Relaxed structures: I4/mcm Ta2Si(211) on P213 FeSi(100)

2 cells of Ta2Si(211) on 4 of FeSi(100), with [11-3] along [010]; the film is strained by +0.8% and −2.9% in the plane and +0.8% along its normal. The learned potential PET-MAD placed the film on the substrate, for up to three pairs of terminations. DFT then relaxed up to 6 Å on each side of the interface, with the rest of the substrate held and the rest of the film rigid, and the same atoms of each slab alone.

The interface (88 Fe, 108 Si and 40 Ta atoms), relaxed in r2SCAN+rVV10:
236
Lattice="-8.7973 0 0 -4.3987 -8.7973 0 0 0 50.4" pbc="T T F"
Si -9.311 -7.013 7.6
Si -4.913 -7.013 7.6
Fe -11.506 -6.189 7.634
Fe -7.107 -6.189 7.634
Si -9.311 -2.615 7.6
Si -4.913 -2.615 7.6
Fe -7.107 -1.791 7.634
Fe -2.708 -1.791 7.634
Si -11.398 -8.394 8.267
Si -6.999 -8.394 8.267
Si -6.999 -3.995 8.267
Si -2.601 -3.995 8.267
Fe -9.258 -4.858 8.477
Fe -4.859 -4.858 8.477
Fe -4.859 -0.459 8.477
Fe -0.46 -0.459 8.477
Fe -8.318 -7.103 9.708
Fe -3.919 -7.103 9.708
Si -10.592 -6.194 9.745
Si -6.193 -6.194 9.745
Fe -8.318 -2.705 9.708
Fe -3.919 -2.705 9.708
Si -6.193 -1.795 9.745
Si -1.795 -1.795 9.745
Si -8.396 -4.805 10.571
Si -3.997 -4.805 10.571
Si -8.396 -0.407 10.571
Si -3.997 -0.407 10.571
Fe -10.505 -8.304 10.663
Fe -6.106 -8.304 10.663
Fe -10.505 -3.906 10.663
Fe -6.106 -3.906 10.663
Fe -11.49 -6.106 11.861
Fe -7.091 -6.106 11.861
Fe -7.091 -1.707 11.861
Fe -2.693 -1.707 11.861
Si -9.205 -7.001 11.958
Si -4.806 -7.001 11.958
Si -9.205 -2.602 11.958
Si -4.806 -2.602 11.958
Si -11.398 -8.396 12.754
Si -6.999 -8.396 12.754
Fe -9.294 -4.895 12.849
Fe -4.895 -4.895 12.849
Si -6.999 -3.997 12.754
Si -2.601 -3.997 12.754
Fe -4.895 -0.497 12.849
Fe -0.497 -0.497 12.849
Fe -8.301 -7.095 14.055
Fe -3.902 -7.095 14.055
Fe -8.301 -2.696 14.055
Fe -3.902 -2.696 14.055
Si -10.595 -6.197 14.15
Si -6.197 -6.197 14.15
Si -6.197 -1.798 14.15
Si -1.798 -1.798 14.15
Fe -10.5 -8.301 15.049
Fe -6.101 -8.301 15.049
Si -8.396 -4.8 14.953
Si -3.997 -4.8 14.953
Fe -10.5 -3.902 15.049
Fe -6.101 -3.902 15.049
Si -8.396 -0.401 14.953
Si -3.997 -0.401 14.953
Si -9.199 -6.999 16.35
Si -4.8 -6.999 16.35
Fe -11.493 -6.101 16.255
Fe -7.095 -6.101 16.255
Si -9.199 -2.601 16.35
Si -4.8 -2.601 16.35
Fe -7.095 -1.703 16.255
Fe -2.696 -1.703 16.255
Si -11.398 -8.396 17.152
Si -6.999 -8.396 17.152
Fe -9.294 -4.895 17.248
Fe -4.895 -4.895 17.248
Si -6.999 -3.997 17.152
Si -2.601 -3.997 17.152
Fe -4.895 -0.497 17.248
Fe -0.497 -0.497 17.248
Fe -8.301 -7.095 18.454
Fe -3.902 -7.095 18.454
Si -10.595 -6.197 18.549
Si -6.197 -6.197 18.549
Fe -8.301 -2.696 18.454
Fe -3.902 -2.696 18.454
Si -6.197 -1.798 18.549
Si -1.798 -1.798 18.549
Fe -10.5 -8.301 19.447
Fe -6.101 -8.301 19.447
Si -8.396 -4.8 19.352
Si -3.997 -4.8 19.352
Fe -10.5 -3.902 19.447
Fe -6.101 -3.902 19.447
Si -8.396 -0.401 19.352
Si -3.997 -0.401 19.352
Si -9.199 -6.999 20.748
Si -4.8 -6.999 20.748
Fe -11.493 -6.101 20.653
Fe -7.095 -6.101 20.653
Si -9.199 -2.601 20.748
Si -4.8 -2.601 20.748
Fe -7.095 -1.703 20.653
Fe -2.696 -1.703 20.653
Si -11.398 -8.396 21.551
Si -6.999 -8.396 21.551
Fe -9.294 -4.895 21.646
Fe -4.895 -4.895 21.646
Si -6.999 -3.997 21.551
Si -2.601 -3.997 21.551
Fe -4.895 -0.497 21.646
Fe -0.497 -0.497 21.646
Fe -8.301 -7.095 22.853
Fe -3.902 -7.095 22.853
Si -10.595 -6.197 22.948
Si -6.197 -6.197 22.948
Fe -8.301 -2.696 22.853
Fe -3.902 -2.696 22.853
Si -6.197 -1.798 22.948
Si -1.798 -1.798 22.948
Fe -10.5 -8.301 23.846
Fe -6.101 -8.301 23.846
Si -8.396 -4.8 23.75
Si -3.997 -4.8 23.75
Fe -10.5 -3.902 23.846
Fe -6.101 -3.902 23.846
Si -8.396 -0.401 23.75
Si -3.997 -0.401 23.75
Si -9.199 -6.999 25.147
Si -4.8 -6.999 25.147
Fe -11.493 -6.101 25.052
Fe -7.095 -6.101 25.052
Si -9.199 -2.601 25.147
Si -4.8 -2.601 25.147
Fe -7.095 -1.703 25.052
Fe -2.696 -1.703 25.052
Si -6.994 -8.396 25.945
Si -6.995 -3.994 25.945
Si -2.596 -4.006 25.949
Si -11.404 -8.394 25.954
Fe -9.288 -4.903 26.04
Fe -4.892 -4.897 26.039
Fe -4.904 -0.494 26.029
Fe -0.487 -0.501 26.043
Fe -3.9 -2.703 27.225
Fe -8.291 -7.099 27.253
Fe -3.894 -7.094 27.262
Si -6.176 -6.194 27.349
Fe -8.292 -2.696 27.264
Si -1.786 -1.822 27.324
Si -10.591 -6.195 27.369
Si -6.198 -1.775 27.365
Si -8.355 -4.832 28.118
Si -3.958 -4.803 28.143
Si -4.01 -0.442 28.097
Fe -10.504 -8.296 28.24
Fe -6.075 -8.305 28.194
Fe -10.488 -3.934 28.216
Fe -6.072 -3.879 28.204
Si -8.389 -0.406 28.172
Fe -2.734 -1.785 29.393
Fe -11.47 -6.137 29.511
Fe -7.047 -6.148 29.474
Fe -7.1 -1.688 29.534
Si -9.178 -7.021 29.61
Si -4.811 -7.036 29.633
Si -9.238 -2.622 29.594
Si -4.844 -2.581 29.624
Si -7.169 -8.451 30.09
Si -7.115 -3.941 30.197
Si -11.405 -8.281 30.391
Fe -9.198 -4.844 30.351
Fe -4.785 -4.776 30.367
Si -2.591 -3.96 30.42
Fe -0.727 -0.545 30.507
Fe -4.92 -0.427 30.465
Si -6.059 -5.642 31.797
Si -7.957 -1.217 31.853
Ta -10.363 -6.199 32.042
Ta -3.466 -1.791 31.955
Ta -7.554 -7.564 32.348
Ta -9.686 -3.127 32.344
Ta -4.22 -7.395 32.353
Ta -6.335 -3.063 32.415
Ta -3.749 -4.505 32.813
Ta -5.848 -0.089 32.838
Si -8.123 -5.061 32.895
Si -1.36 -0.621 32.93
Si -10.295 -4.803 34.225
Si -3.644 -0.425 34.234
Ta -5.922 -5.52 34.418
Ta -8.077 -1.107 34.463
Ta -11.787 -6.88 34.82
Ta -8.776 -6.799 34.827
Ta -5.154 -2.452 34.787
Ta -2.13 -2.383 34.843
Ta -8.049 -3.787 35.234
Ta -5.841 -8.158 35.253
Si -3.666 -4.458 35.44
Si -5.849 -0.057 35.453
Si -12.481 -8.549 36.696
Si -5.883 -4.149 36.668
Ta -10.262 -4.813 36.858
Ta -3.65 -0.425 36.859
Ta -7.38 -6.217 37.239
Ta -9.58 -1.819 37.239
Ta -4.364 -6.129 37.302
Ta -6.564 -1.73 37.302
Ta -10.316 -7.468 37.679
Ta -3.717 -3.069 37.679
Si -5.844 -8.197 37.889
Si -8.043 -3.798 37.889
Si -8.076 -7.9 39.084
Si -10.275 -3.502 39.084
Ta -12.464 -8.596 39.352
Ta -5.866 -4.197 39.352
Ta -2.996 -5.59 39.671
Ta -8.756 -5.499 39.744
Ta -5.195 -1.191 39.671
Ta -2.158 -1.101 39.744
Ta -5.823 -6.834 40.133
Ta -8.023 -2.436 40.133
Si -10.243 -7.548 40.25
Si -3.645 -3.15 40.25
Ta -8.029 -7.896 41.69
Si -3.7 -7.245 41.729
Ta -10.229 -3.497 41.69
Si -5.9 -2.847 41.729
Ta -7.374 -4.938 42.013
Ta -0.776 -0.539 42.013
Ta -4.256 -4.784 42.072
Ta -6.455 -0.385 42.072
Ta -10.206 -6.151 42.342
Ta -3.608 -1.752 42.342
Si -5.857 -6.875 42.863
Si -8.056 -2.476 42.863

The strained slab of I4/mcm Ta2Si(211) alone (20 Si and 40 Ta atoms), relaxed in r2SCAN+rVV10:
60
Lattice="-8.7973 0 0 -4.3987 -8.7973 0 0 0 25.6" pbc="T T F"
Si -5.646 -5.514 7.21
Si -7.845 -1.116 7.21
Ta -10.109 -6.267 7.717
Ta -3.511 -1.868 7.717
Ta -7.248 -7.593 7.976
Ta -9.448 -3.195 7.976
Ta -4.177 -7.468 8.057
Ta -6.376 -3.069 8.057
Si -7.856 -5.162 8.275
Si -1.258 -0.763 8.276
Ta -3.507 -4.533 8.364
Ta -5.706 -0.134 8.364
Si -10.095 -4.829 9.796
Si -3.497 -0.43 9.796
Ta -5.758 -5.567 9.917
Ta -7.957 -1.169 9.917
Ta -11.593 -6.891 10.335
Ta -4.995 -2.493 10.335
Ta -8.565 -6.804 10.358
Ta -1.967 -2.406 10.358
Ta -5.667 -8.22 10.736
Ta -7.867 -3.821 10.736
Si -3.489 -4.497 10.978
Si -5.689 -0.098 10.978
Si -12.31 -8.607 12.197
Si -5.712 -4.208 12.197
Ta -10.072 -4.88 12.394
Ta -3.474 -0.482 12.394
Ta -7.206 -6.274 12.763
Ta -4.19 -6.186 12.827
Ta -9.406 -1.876 12.763
Ta -6.39 -1.787 12.827
Ta -10.141 -7.525 13.203
Ta -3.543 -3.127 13.203
Si -5.67 -8.254 13.413
Si -7.869 -3.855 13.413
Si -7.902 -7.958 14.608
Si -10.101 -3.559 14.608
Ta -12.29 -8.653 14.877
Ta -5.692 -4.254 14.877
Ta -11.619 -5.647 15.196
Ta -5.021 -1.249 15.196
Ta -8.581 -5.556 15.269
Ta -1.983 -1.158 15.269
Ta -5.649 -6.891 15.658
Ta -7.848 -2.493 15.658
Si -10.069 -7.605 15.775
Si -3.471 -3.207 15.775
Ta -7.855 -7.953 17.214
Ta -10.055 -3.554 17.214
Si -12.323 -7.303 17.253
Si -5.726 -2.904 17.253
Ta -7.2 -4.995 17.537
Ta -0.602 -0.597 17.537
Ta -4.082 -4.841 17.597
Ta -6.281 -0.442 17.597
Ta -10.032 -6.208 17.866
Ta -3.434 -1.809 17.866
Si -5.683 -6.932 18.388
Si -7.882 -2.533 18.388
